Relaxed structures from a DFT study of these cases:
- W on In's site with added H near the interface of amorphous Al2O3 on bixbyite In2O3(001)
- W on In's site near the interface of amorphous Al2O3 on bixbyite In2O3(001)

They can include metastable forms and reference structures, such as a clean host or a free molecule. Learned potentials proposed many of the starting structures, and made any amorphous part.

A periodic cell (Al44In47O138W, charge +1, net moment 2 μB), relaxed in r2SCAN:
230
Lattice="10.1571 0 0 0 10.1571 0 0 0 26.5713" pbc="T T T"
O 6.486 4.021 0.137
O 1.966 4.531 0.28
O 3.878 9.478 0.348
In 2.676 7.774 0.95
In 7.875 2.691 1.12
In 0.08 4.962 1.083
In 7.6 7.754 1.14
In 0.213 9.837 1.068
In 5.292 0.572 1.249
In 2.705 2.787 1.236
In 5.342 5.428 1.251
O 9.308 1.237 2.105
O 1.19 6.435 2.149
O 6.305 9.091 2.144
O 4.199 4.031 2.242
O 4 6.788 2.332
O 1.712 9.162 2.419
O 8.737 4.129 2.492
O 6.788 6.332 2.53
O 9.067 8.653 2.478
O 3.657 1.33 2.552
O 6.502 1.734 2.635
O 1.366 3.623 2.687
In 7.816 0.109 3.331
In 2.649 5.237 3.314
In 9.97 2.662 3.686
In 0.468 7.749 3.656
In 5.512 7.745 3.669
In 4.906 2.662 3.768
In 2.656 0.138 3.993
In 7.776 5.206 4.064
O 1.332 1.678 4.839
O 9.096 6.79 4.828
O 3.993 8.699 4.769
O 8.732 1.247 4.886
O 6.429 3.655 4.852
O 3.641 4.12 4.918
O 1.718 6.332 4.893
O 6.783 9.169 4.877
O 1.237 9.087 5.222
O 4.089 1.31 5.29
O 9.185 4.008 5.276
O 6.306 6.414 5.25
In 0.135 0.466 6.227
In 2.667 2.678 6.222
In 7.76 2.664 6.241
In 5.205 4.871 6.245
In 0.142 5.56 6.227
In 2.657 7.75 6.22
In 7.741 7.749 6.222
In 5.214 9.932 6.216
O 6.327 1.317 7.202
O 1.241 4.014 7.212
O 4.09 6.409 7.216
O 9.169 9.09 7.211
O 1.695 1.249 7.588
O 6.776 4.087 7.599
O 8.706 6.327 7.603
O 3.633 9.166 7.557
O 9.087 1.699 7.672
O 4.005 3.629 7.683
O 1.315 6.787 7.664
O 6.402 8.695 7.664
In 7.741 0.119 8.425
In 2.663 5.208 8.423
In 0.475 2.664 8.764
In 5.542 2.656 8.777
In 4.856 7.748 8.768
In 9.922 7.744 8.784
In 2.651 0.119 9.097
In 7.736 5.208 9.127
O 3.996 1.676 9.926
O 9.092 3.617 9.946
O 1.306 8.708 9.907
O 6.757 1.224 9.957
O 1.69 4.088 9.968
O 3.618 6.336 9.968
O 6.39 6.786 9.977
O 8.698 9.161 9.994
O 4.072 9.101 10.32
O 1.215 1.31 10.359
O 6.351 4.027 10.356
O 9.134 6.388 10.402
In 5.167 0.456 11.334
In 2.644 2.627 11.312
In 7.738 2.626 11.28
In 0.128 4.843 11.284
In 5.199 5.559 11.3
In 2.683 7.779 11.295
In 0.108 9.933 11.331
In 7.716 7.759 11.367
O 4.084 3.997 12.137
O 1.229 6.385 12.306
O 6.267 9.056 12.271
O 9.137 1.312 12.376
O 6.384 1.753 12.651
O 1.257 3.609 12.688
O 4.036 6.811 12.691
O 9.112 8.685 12.748
O 1.706 9.157 12.67
O 3.587 1.267 12.81
O 8.618 4.063 12.788
O 6.82 6.248 12.938
In 2.676 5.202 13.364
In 7.629 0.08 13.455
In 4.868 2.711 13.811
In 0.525 7.701 13.832
In 9.979 2.657 13.907
In 5.341 7.645 14.146
W 8.046 5.332 14.171
In 2.534 0.105 14.296
O 3.583 4.008 14.752
O 8.747 6.896 14.897
O 6.921 8.899 14.903
O 6.809 3.748 14.992
O 4.13 9.121 15.027
O 1.06 1.469 15.095
O 2.046 6.425 15.127
O 8.66 1.164 15.184
O 5.801 1.343 15.228
O 9.399 4.245 15.303
O 1.04 8.978 15.429
O 5.056 6.092 15.619
Al 7.262 2.102 15.761
Al 7.986 8.164 16.021
Al 4.768 0.214 16.109
Al 10.143 0.235 16.114
Al 3.302 5.037 16.214
O 3.322 1.197 16.267
Al 6.02 4.809 16.29
O 1.679 3.986 16.446
Al 1.941 2.191 16.729
Al 0.137 4.819 16.732
Al 1.702 7.317 16.677
O 9.124 9.119 16.949
O 4.683 3.96 17.072
O 0.099 6.568 17.14
O 7.024 7.561 17.316
O 7.471 4.915 17.371
O 0.635 1.147 17.529
O 7.327 2.113 17.522
O 2.865 6.162 17.59
O 5.609 9.918 17.56
O 1.481 8.538 18.003
O 9.782 3.984 18.297
Al 8.023 3.501 18.41
Al 7.606 6.336 18.418
Al 9.895 8.178 18.384
O 2.456 2.785 18.482
Al 4.179 3.193 18.555
Al 5.85 8.309 18.572
Al 6.539 0.835 18.699
O 4.144 8.023 18.971
Al 0.783 0.759 19.27
Al 1.111 3.622 19.349
O 5.035 1.82 19.372
Al 3.349 6.237 19.374
O 6.226 6.63 19.405
O 8.923 6.985 19.438
Al 2.607 8.748 19.355
O 4.303 4.59 19.616
O 6.862 9.413 19.557
O 9.772 9.576 19.605
O 6.957 3.95 19.707
O 2.474 0.299 19.759
O 7.727 1.471 20.007
O 0.305 2.238 20.164
O 1.905 4.915 20.231
O 2.094 7.348 20.276
Al 5.952 5.345 20.594
Al 8.255 9.862 20.652
Al 3.957 1.033 20.776
Al 6.508 2.59 20.901
O 4.29 6.285 21.195
Al 8.583 6.809 21.26
Al 3.703 4.267 21.399
O 3.12 2.501 21.5
Al 9.293 2.3 21.576
Al 1.678 6.192 21.634
O 5.564 1.242 21.726
O 7.319 5.707 21.732
O 5.462 3.966 21.765
O 7.914 8.399 21.789
O 3.756 9.516 21.764
O 9.188 0.566 22.008
O 10.068 6.135 21.995
O 7.777 2.975 22.088
Al 4.01 7.739 22.193
O 0.175 3.414 22.512
O 2.514 4.7 22.676
Al 1.857 2.884 22.821
O 1.51 0.996 22.94
O 2.414 7.378 22.85
Al 6.952 4.253 23.082
Al 2.95 0.014 23.198
Al 6.961 8.314 23.339
Al 0.02 0.099 23.396
Al 9.974 4.977 23.404
Al 5.751 1.203 23.474
O 5.238 7.756 23.484
O 0.123 8.593 23.952
O 6.922 10.039 23.976
O 4.128 0.937 24.118
O 6.179 2.751 24.158
O 8.447 4.689 24.164
O 6.135 5.408 24.164
O 7.966 7.393 24.433
Al 1.77 7.723 24.533
O 1.682 3.173 24.605
O 0.872 5.896 24.56
O 2.512 9.367 24.652
O 9.506 1.074 24.778
Al 4.846 6.373 24.892
Al 2.345 4.893 25.168
O 4.128 4.601 25.324
Al 7.505 5.814 25.255
Al 7.942 0.365 25.377
O 3.147 6.822 25.441
Al 9.464 7.789 25.395
Al 0.485 2.268 25.572
Al 5.283 3.275 25.579
Al 3.243 0.484 25.749
O 6.037 6.742 26.293
O 0.892 8.088 26.326
O 8.624 9.16 26.314
O 4.231 2.013 26.436
O 1.604 1.182 26.529
O 6.949 1.177 26.52
O 8.803 6.351 26.542
O 9.599 3.229 26.565

A periodic cell (Al44In47O138W, charge +2, net moment 1 μB), relaxed in r2SCAN:
230
Lattice="10.1571 0 0 0 10.1571 0 0 0 26.5713" pbc="T T T"
O 6.505 4.043 0.122
O 2.009 4.53 0.294
O 3.911 9.502 0.329
In 2.718 7.8 0.936
In 0.249 9.864 1.048
In 7.911 2.718 1.104
In 0.115 4.981 1.081
In 7.632 7.781 1.131
In 5.326 0.594 1.229
In 2.737 2.785 1.235
In 5.388 5.448 1.264
O 9.347 1.262 2.087
O 1.231 6.455 2.132
O 6.335 9.115 2.127
O 4.233 4.047 2.229
O 4.037 6.809 2.327
O 1.748 9.186 2.4
O 3.697 1.344 2.538
O 8.77 4.15 2.477
O 6.831 6.36 2.525
O 9.104 8.68 2.461
O 6.537 1.757 2.622
O 1.403 3.641 2.683
In 7.852 0.135 3.304
In 2.685 5.257 3.293
In 0.503 7.774 3.629
In 5.546 7.771 3.65
In 4.945 2.682 3.749
In 10.003 2.681 3.663
In 2.691 0.159 3.972
In 7.816 5.231 4.047
O 1.369 1.703 4.823
O 6.465 3.686 4.829
O 9.136 6.812 4.801
O 4.03 8.725 4.752
O 8.768 1.269 4.865
O 3.676 4.145 4.903
O 1.753 6.353 4.876
O 6.822 9.195 4.85
O 6.339 6.442 5.236
O 1.276 9.109 5.201
O 4.119 1.338 5.272
O 9.228 4.031 5.258
In 0.176 0.493 6.193
In 2.701 2.707 6.194
In 7.799 2.692 6.202
In 5.239 4.898 6.215
In 0.182 5.585 6.198
In 2.693 7.773 6.189
In 7.78 7.774 6.184
In 5.251 9.959 6.176
O 6.361 1.349 7.155
O 1.276 4.044 7.212
O 4.116 6.426 7.195
O 9.216 9.113 7.17
O 3.669 9.193 7.534
O 1.732 1.282 7.573
O 9.129 1.731 7.642
O 6.811 4.109 7.569
O 8.751 6.354 7.564
O 6.441 8.73 7.623
O 4.032 3.654 7.668
O 1.364 6.812 7.65
In 7.788 0.147 8.351
In 2.693 5.226 8.406
In 0.513 2.691 8.738
In 5.577 2.676 8.724
In 4.892 7.767 8.706
In 9.972 7.775 8.733
In 2.69 0.154 9.063
In 7.777 5.23 9.075
O 6.809 1.244 9.885
O 4.029 1.716 9.929
O 9.136 3.649 9.916
O 6.423 6.805 9.878
O 1.345 8.756 9.886
O 8.746 9.207 9.938
O 1.731 4.11 9.998
O 3.653 6.343 9.958
O 6.365 4.026 10.321
O 9.188 6.413 10.342
O 4.111 9.114 10.283
O 1.249 1.345 10.35
In 5.245 0.457 11.22
In 7.797 2.639 11.221
In 5.236 5.568 11.224
In 2.707 7.812 11.249
In 7.768 7.787 11.244
In 2.652 2.649 11.317
In 0.14 4.872 11.284
In 0.142 9.969 11.297
O 1.282 6.424 12.227
O 6.316 9.066 12.227
O 4.124 4.015 12.254
O 9.205 1.359 12.379
O 6.439 1.697 12.53
O 6.87 6.245 12.635
O 8.595 4.091 12.738
O 4.088 6.865 12.664
O 9.119 8.714 12.663
O 1.711 9.146 12.689
O 3.558 1.276 12.802
O 1.311 3.678 12.78
In 2.74 5.306 13.297
In 7.714 0.113 13.443
In 4.931 2.604 13.689
In 0.448 7.695 13.757
In 9.993 2.686 13.94
In 5.512 7.843 13.903
W 7.729 5.278 14.068
In 2.534 0.065 14.294
O 9.107 6.297 14.427
O 6.491 3.73 14.753
O 7.135 8.819 14.819
O 3.775 4.504 15.005
O 4.242 9.198 14.965
O 1.026 1.355 15.079
O 5.917 1.404 15.13
O 6.16 6.128 15.072
O 1.869 6.409 15.077
O 8.629 1.052 15.227
O 8.819 3.759 15.406
O 0.936 8.872 15.497
Al 7.405 2.331 15.711
Al 5.389 4.731 15.808
Al 4.829 0.354 16.024
Al 10.058 0.182 16.135
Al 2.477 5.032 16.104
O 3.351 1.295 16.191
O 1.202 3.848 16.188
Al 7.351 8.978 16.506
Al 1.392 7.371 16.623
Al 1.834 2.127 16.693
Al 9.623 4.745 16.782
O 10.063 6.48 17.066
O 8.982 9.214 17.095
O 4.927 3.986 17.25
O 6.054 10.042 17.214
O 7.811 4.962 17.402
O 6.85 7.617 17.424
O 7.291 2.181 17.48
O 2.652 6.102 17.48
O 0.662 1.03 17.551
O 1.319 8.401 18.118
O 2.397 2.923 18.299
O 9.686 3.728 18.301
Al 7.522 6.337 18.395
Al 9.717 8.206 18.45
Al 7.907 3.5 18.466
Al 6.545 0.92 18.649
Al 4.167 3.206 18.563
O 4.165 8.51 18.586
Al 5.811 8.22 18.786
Al 2.81 5.814 19.214
Al 0.739 0.659 19.316
O 4.94 1.726 19.274
Al 0.972 3.514 19.283
Al 2.645 8.704 19.29
O 6.16 6.605 19.489
O 8.82 7.003 19.465
O 6.759 9.496 19.571
O 6.802 3.971 19.718
O 4.005 4.553 19.727
O 9.677 9.556 19.687
O 2.412 0.234 19.797
O 7.719 1.53 19.958
O 1.44 5.011 20.01
O 0.354 2.144 20.219
O 2.447 7.226 20.267
Al 8.168 9.895 20.699
Al 3.982 0.979 20.759
Al 6.002 5.391 20.753
Al 6.555 2.601 20.943
Al 8.59 6.839 21.295
O 3.194 2.477 21.539
Al 9.34 2.284 21.613
Al 3.856 4.267 21.557
O 4.528 6.145 21.553
Al 1.671 6.198 21.636
O 5.619 1.221 21.696
O 5.551 3.901 21.829
O 7.422 5.664 21.783
O 7.836 8.408 21.795
O 3.81 9.483 21.762
O 9.146 0.562 22.038
O 10.085 6.21 22.029
O 7.835 2.972 22.095
Al 4.053 7.687 22.243
O 0.185 3.424 22.515
O 2.426 4.705 22.475
Al 1.862 2.867 22.775
O 2.413 7.389 22.832
O 1.512 0.985 22.909
Al 7.03 4.226 23.14
Al 2.97 0.01 23.172
Al 0.029 0.098 23.399
Al 10.009 4.993 23.409
Al 6.956 8.334 23.392
Al 5.77 1.204 23.462
O 5.241 7.806 23.586
O 0.141 8.596 23.946
O 6.943 10.06 23.99
O 4.142 0.954 24.088
O 6.232 2.737 24.166
O 8.504 4.684 24.204
O 6.19 5.409 24.178
O 7.994 7.402 24.442
Al 1.794 7.732 24.534
O 1.724 3.204 24.562
O 0.929 5.894 24.552
O 2.535 9.377 24.635
O 9.539 1.098 24.771
Al 4.887 6.388 24.886
O 4.141 4.601 25.222
Al 2.371 4.915 25.206
Al 7.543 5.822 25.277
Al 7.973 0.4 25.375
Al 9.487 7.815 25.399
Al 0.527 2.299 25.549
O 3.175 6.826 25.453
Al 5.305 3.295 25.559
Al 3.273 0.5 25.724
O 6.068 6.75 26.3
O 0.922 8.104 26.314
O 8.654 9.189 26.306
O 4.262 2.034 26.416
O 1.64 1.206 26.504
O 6.986 1.202 26.523
O 8.841 6.372 26.548
O 9.645 3.253 26.555

A periodic cell (Al44In47O138W, charge +1), relaxed in r2SCAN:
230
Lattice="10.1571 0 0 0 10.1571 0 0 0 26.5713" pbc="T T T"
O 6.505 4.054 0.097
O 1.998 4.506 0.282
O 3.913 9.49 0.325
In 2.716 7.792 0.954
In 7.904 2.715 1.107
In 0.119 4.968 1.103
In 7.643 7.776 1.147
In 0.246 9.856 1.06
In 5.324 0.585 1.238
In 2.735 2.78 1.251
In 5.4 5.449 1.282
O 9.346 1.263 2.075
O 1.243 6.456 2.124
O 6.343 9.113 2.123
O 4.239 4.039 2.216
O 4.048 6.806 2.328
O 1.757 9.188 2.39
O 3.703 1.343 2.533
O 8.765 4.146 2.47
O 6.844 6.357 2.524
O 9.116 8.679 2.457
O 6.541 1.758 2.61
O 1.398 3.653 2.676
In 7.861 0.139 3.315
In 2.699 5.258 3.308
In 0.52 7.776 3.64
In 10.01 2.681 3.675
In 5.561 7.773 3.666
In 4.96 2.686 3.756
In 2.705 0.161 3.981
In 7.834 5.234 4.059
O 4.043 8.735 4.741
O 1.389 1.71 4.811
O 6.485 3.687 4.823
O 9.152 6.816 4.793
O 6.836 9.199 4.845
O 8.784 1.275 4.862
O 3.698 4.15 4.893
O 1.771 6.365 4.868
O 9.249 4.037 5.249
O 6.364 6.446 5.23
O 1.292 9.116 5.193
O 4.141 1.343 5.263
In 0.2 0.503 6.204
In 2.724 2.712 6.2
In 7.82 2.701 6.216
In 5.266 4.903 6.225
In 0.204 5.59 6.205
In 2.718 7.785 6.195
In 7.805 7.781 6.193
In 5.273 9.971 6.188
O 6.384 1.359 7.167
O 1.303 4.053 7.2
O 4.149 6.443 7.183
O 9.237 9.125 7.165
O 3.699 9.207 7.526
O 1.758 1.29 7.563
O 9.152 1.746 7.645
O 6.843 4.122 7.568
O 8.783 6.363 7.561
O 1.395 6.822 7.637
O 6.471 8.74 7.618
O 4.064 3.661 7.657
In 7.808 0.16 8.369
In 2.731 5.242 8.399
In 0.54 2.709 8.741
In 5.603 2.688 8.74
In 4.93 7.784 8.713
In 10.014 7.793 8.729
In 2.734 0.176 9.064
In 7.824 5.235 9.082
O 6.833 1.249 9.924
O 4.062 1.735 9.94
O 3.696 6.366 9.947
O 6.471 6.811 9.884
O 1.389 8.772 9.879
O 8.781 9.221 9.931
O 9.18 3.671 9.951
O 1.775 4.132 9.979
O 1.286 1.377 10.339
O 6.411 4.033 10.32
O 9.246 6.436 10.348
O 4.162 9.141 10.286
In 7.821 2.655 11.235
In 5.273 5.575 11.213
In 2.764 7.829 11.244
In 7.81 7.797 11.238
In 5.257 0.495 11.276
In 2.691 2.676 11.319
In 0.234 4.915 11.268
In 0.181 10.004 11.265
O 4.147 4.049 12.208
O 6.343 9.063 12.242
O 1.357 6.451 12.275
O 9.247 1.391 12.397
O 6.477 1.75 12.616
O 7 6.153 12.637
O 9.161 8.761 12.646
O 4.167 6.879 12.671
O 1.759 9.195 12.671
O 1.365 3.709 12.79
O 8.604 4.125 12.782
O 3.612 1.332 12.855
In 7.764 0.106 13.392
In 2.814 5.323 13.373
In 4.956 2.752 13.73
In 0.515 7.756 13.723
In 10.055 2.696 13.918
In 5.53 7.853 13.918
W 7.86 5.298 14.108
In 2.575 0.099 14.271
O 9.056 6.542 14.389
O 7.111 8.875 14.83
O 4.12 4.521 14.908
O 6.771 3.652 14.96
O 4.195 9.128 15.049
O 1.044 1.356 15.142
O 6.353 6.082 15.083
O 5.729 1.395 15.178
O 2.074 6.291 15.193
O 8.62 1.058 15.279
O 9.2 4.146 15.293
O 1 8.84 15.511
Al 7.239 2.064 15.755
Al 10.082 0.137 16.141
Al 4.755 0.272 16.113
Al 5.784 4.709 16.093
O 1.54 3.851 16.309
Al 2.986 4.932 16.256
O 3.335 1.216 16.421
Al 7.349 8.951 16.512
Al 1.538 7.326 16.621
Al 10.13 4.763 16.65
Al 1.846 2.066 16.784
O 10.148 6.488 17.075
O 8.991 9.14 17.071
O 4.516 4.095 17.21
O 6.091 10.051 17.227
O 7.23 4.913 17.334
O 6.766 7.611 17.421
O 7.231 2.167 17.516
O 0.588 1.018 17.582
O 2.755 6.147 17.564
O 1.341 8.378 18.127
O 9.612 3.893 18.181
Al 7.843 3.57 18.355
Al 7.396 6.307 18.375
Al 9.74 8.106 18.396
O 2.295 2.82 18.465
Al 4.041 3.16 18.621
O 4.149 8.646 18.623
Al 6.518 0.887 18.703
Al 5.763 8.223 18.808
Al 0.674 0.642 19.336
O 4.914 1.727 19.295
Al 0.856 3.544 19.285
Al 2.802 5.807 19.272
Al 2.615 8.716 19.324
O 8.756 6.917 19.402
O 6.067 6.596 19.503
O 6.732 9.453 19.597
O 6.835 3.948 19.725
O 9.65 9.477 19.672
O 3.972 4.52 19.773
O 2.336 0.231 19.862
O 7.68 1.457 20.009
O 1.378 5.034 19.993
O 0.204 2.163 20.165
O 2.465 7.229 20.312
Al 8.159 9.848 20.701
Al 3.942 0.962 20.787
Al 5.973 5.367 20.771
Al 6.537 2.572 20.949
Al 8.566 6.802 21.266
Al 9.29 2.252 21.623
O 3.171 2.464 21.57
Al 3.837 4.247 21.599
O 4.506 6.113 21.593
O 5.578 1.207 21.708
Al 1.646 6.205 21.668
O 5.537 3.876 21.823
O 7.403 5.636 21.773
O 7.826 8.366 21.789
O 3.784 9.466 21.776
O 9.15 0.523 22.032
O 10.056 6.196 22.024
O 7.797 2.932 22.124
Al 4.03 7.672 22.254
O 0.153 3.402 22.498
O 2.382 4.695 22.466
Al 1.826 2.847 22.781
O 1.495 0.967 22.91
O 2.393 7.384 22.856
Al 7.007 4.199 23.157
Al 2.951 10.149 23.19
Al 0.019 0.077 23.41
Al 9.986 4.972 23.411
Al 6.948 8.31 23.396
Al 5.754 1.185 23.471
O 5.227 7.798 23.585
O 0.123 8.577 23.95
O 6.94 10.044 23.982
O 4.128 0.931 24.098
O 6.204 2.725 24.167
O 8.482 4.662 24.205
O 6.176 5.402 24.168
O 7.98 7.377 24.443
O 0.911 5.875 24.542
O 1.694 3.193 24.553
Al 1.776 7.723 24.563
O 2.511 9.37 24.652
O 9.527 1.09 24.768
Al 4.871 6.371 24.888
O 4.118 4.58 25.178
Al 2.353 4.903 25.202
Al 7.519 5.798 25.294
Al 7.963 0.388 25.378
Al 9.469 7.795 25.405
O 3.162 6.808 25.455
Al 0.514 2.29 25.56
Al 5.286 3.288 25.564
Al 3.263 0.494 25.739
O 6.051 6.736 26.292
O 0.911 8.079 26.31
O 8.644 9.177 26.301
O 4.25 2.029 26.415
O 1.632 1.199 26.503
O 6.972 1.205 26.509
O 9.63 3.254 26.547
O 8.829 6.359 26.549

A periodic cell (Al44In47O138W, charge +1), relaxed in r2SCAN:
230
Lattice="10.1571 0 0 0 10.1571 0 0 0 26.5713" pbc="T T T"
O 6.496 4.055 0.084
O 1.964 4.507 0.282
O 3.886 9.471 0.325
In 2.683 7.773 0.942
In 7.878 2.704 1.096
In 0.086 4.965 1.084
In 7.608 7.761 1.139
In 0.214 9.831 1.05
In 5.294 0.573 1.234
In 2.71 2.777 1.238
In 5.354 5.442 1.253
O 9.319 1.248 2.068
O 1.208 6.444 2.123
O 6.317 9.104 2.121
O 4.214 4.031 2.208
O 4.015 6.796 2.324
O 1.729 9.175 2.387
O 3.678 1.339 2.529
O 8.742 4.136 2.463
O 6.804 6.341 2.509
O 9.084 8.664 2.454
O 6.517 1.751 2.604
O 1.379 3.64 2.674
In 7.838 0.132 3.307
In 2.67 5.25 3.297
In 0.496 7.771 3.633
In 4.938 2.685 3.746
In 9.987 2.673 3.66
In 5.533 7.763 3.653
In 2.68 0.158 3.967
In 7.811 5.232 4.042
O 4.024 8.736 4.732
O 1.369 1.709 4.806
O 6.464 3.687 4.818
O 9.129 6.812 4.788
O 6.814 9.196 4.838
O 8.762 1.273 4.857
O 3.679 4.152 4.888
O 1.751 6.362 4.863
O 9.231 4.039 5.239
O 6.346 6.446 5.221
O 1.271 9.116 5.187
O 4.119 1.344 5.255
In 0.185 0.509 6.196
In 2.707 2.713 6.19
In 7.807 2.71 6.205
In 5.25 4.905 6.215
In 0.184 5.589 6.194
In 2.7 7.788 6.181
In 7.786 7.782 6.182
In 5.256 9.977 6.172
O 6.367 1.369 7.151
O 1.285 4.054 7.197
O 4.135 6.449 7.175
O 9.22 9.13 7.151
O 3.681 9.215 7.516
O 1.743 1.294 7.561
O 9.141 1.763 7.642
O 4.053 3.668 7.648
O 6.835 4.133 7.571
O 8.77 6.371 7.563
O 1.379 6.824 7.625
O 6.457 8.748 7.61
In 7.793 0.176 8.338
In 2.714 5.247 8.378
In 0.536 2.713 8.744
In 5.598 2.702 8.732
In 4.908 7.801 8.697
In 10.006 7.802 8.715
In 2.726 0.186 9.061
In 7.819 5.248 9.09
O 6.83 1.258 9.904
O 4.06 1.751 9.928
O 3.666 6.38 9.932
O 6.445 6.829 9.881
O 1.377 8.776 9.866
O 8.778 9.256 9.905
O 9.19 3.692 9.972
O 1.781 4.144 9.978
O 1.294 1.39 10.345
O 6.418 4.051 10.331
O 4.148 9.149 10.284
O 9.233 6.459 10.364
In 7.838 2.641 11.217
In 5.221 5.583 11.175
In 2.747 7.825 11.24
In 7.778 7.874 11.188
In 0.168 10.013 11.249
In 5.253 0.512 11.264
In 2.707 2.7 11.322
In 0.262 4.941 11.27
O 4.155 4.07 12.219
O 1.371 6.446 12.33
O 6.322 9.091 12.261
O 9.27 1.396 12.402
O 6.489 1.762 12.586
O 7.015 6.202 12.572
O 9.122 8.761 12.637
O 1.717 9.176 12.628
O 4.185 6.919 12.692
O 3.66 1.347 12.839
O 1.362 3.715 12.807
O 8.577 4.082 12.838
In 7.754 0.145 13.429
In 2.848 5.337 13.443
In 0.438 7.75 13.728
In 5.01 2.764 13.756
In 0.013 2.599 13.955
W 7.756 5.319 13.97
In 5.468 7.968 13.977
In 2.602 0.043 14.159
O 9.146 6.293 14.406
O 7.137 8.879 14.832
O 6.791 3.788 14.871
O 4.137 4.463 14.919
O 6.31 6.158 15.034
O 4.252 9.403 15.107
O 8.782 0.978 15.236
O 1.276 1.318 15.199
O 6.02 1.532 15.213
O 2.283 6.324 15.284
O 0.993 8.79 15.479
O 9.131 3.606 15.558
Al 7.628 2.305 15.742
Al 4.9 0.547 16.14
Al 5.817 4.776 16.08
Al 0.021 0.09 16.156
O 1.591 3.85 16.288
Al 3.052 4.955 16.347
Al 7.378 9.017 16.514
Al 10.125 4.601 16.678
Al 1.528 7.213 16.689
O 3.653 1.609 16.788
Al 1.93 2.1 16.831
O 10.155 6.332 16.953
O 9.017 9.169 17.11
O 4.597 4.203 17.223
O 7.326 4.909 17.291
O 6.103 10.066 17.261
O 6.809 7.634 17.366
O 7.394 2.154 17.52
O 0.665 1.012 17.578
O 2.747 6.098 17.725
O 1.318 8.384 18.076
O 9.666 3.944 18.321
Al 7.531 6.346 18.276
Al 4.064 3.006 18.439
Al 7.9 3.581 18.386
O 2.269 2.85 18.509
Al 9.752 8.261 18.499
Al 6.607 0.888 18.705
Al 5.82 8.192 18.796
O 4.164 8.473 18.788
O 4.998 1.691 19.319
Al 2.57 8.698 19.315
Al 0.736 0.736 19.353
Al 0.931 3.613 19.391
O 6.19 6.545 19.406
O 8.826 6.972 19.387
Al 3.077 5.89 19.476
O 6.815 9.426 19.569
O 6.848 3.902 19.717
O 4.095 4.341 19.706
O 9.711 9.577 19.729
O 2.39 0.244 19.797
O 7.71 1.444 20.059
O 0.237 2.205 20.224
O 1.621 4.982 20.186
O 2.23 7.317 20.341
Al 5.914 5.295 20.624
Al 8.176 9.863 20.737
Al 3.958 0.912 20.757
Al 6.502 2.554 20.937
O 4.313 6.213 21.144
Al 8.524 6.776 21.25
Al 3.756 4.06 21.482
Al 9.26 2.261 21.641
O 3.121 2.358 21.564
O 5.566 1.189 21.723
O 7.291 5.66 21.731
Al 1.621 6.151 21.684
O 5.475 3.905 21.819
O 7.837 8.36 21.787
O 3.743 9.465 21.77
O 10.008 6.13 22.015
O 9.114 0.539 22.085
O 7.763 2.964 22.11
Al 3.958 7.668 22.14
O 0.142 3.387 22.549
O 2.48 4.622 22.571
Al 1.816 2.817 22.831
O 1.461 0.948 22.941
O 2.395 7.307 22.876
Al 6.938 4.22 23.116
Al 2.926 10.144 23.188
Al 10.151 0.054 23.433
Al 9.925 4.952 23.424
Al 6.907 8.268 23.359
Al 5.725 1.165 23.481
O 5.186 7.706 23.454
O 0.098 8.542 23.943
O 6.885 9.999 23.989
O 4.099 0.914 24.107
O 6.164 2.715 24.156
O 8.413 4.655 24.192
O 6.113 5.387 24.161
O 7.934 7.354 24.432
O 0.875 5.835 24.54
O 1.688 3.135 24.601
Al 1.753 7.698 24.556
O 2.485 9.347 24.645
O 9.494 1.049 24.8
Al 4.816 6.355 24.876
Al 2.324 4.858 25.184
O 4.097 4.575 25.254
Al 7.461 5.775 25.291
Al 7.918 0.35 25.377
Al 9.429 7.765 25.393
O 3.128 6.803 25.46
Al 0.481 2.251 25.579
Al 5.267 3.273 25.565
Al 3.232 0.472 25.739
O 6.006 6.737 26.274
O 0.872 8.057 26.306
O 8.603 9.144 26.299
O 4.226 2.013 26.417
O 1.602 1.165 26.522
O 6.94 1.189 26.504
O 9.601 3.24 26.543
O 8.787 6.337 26.54
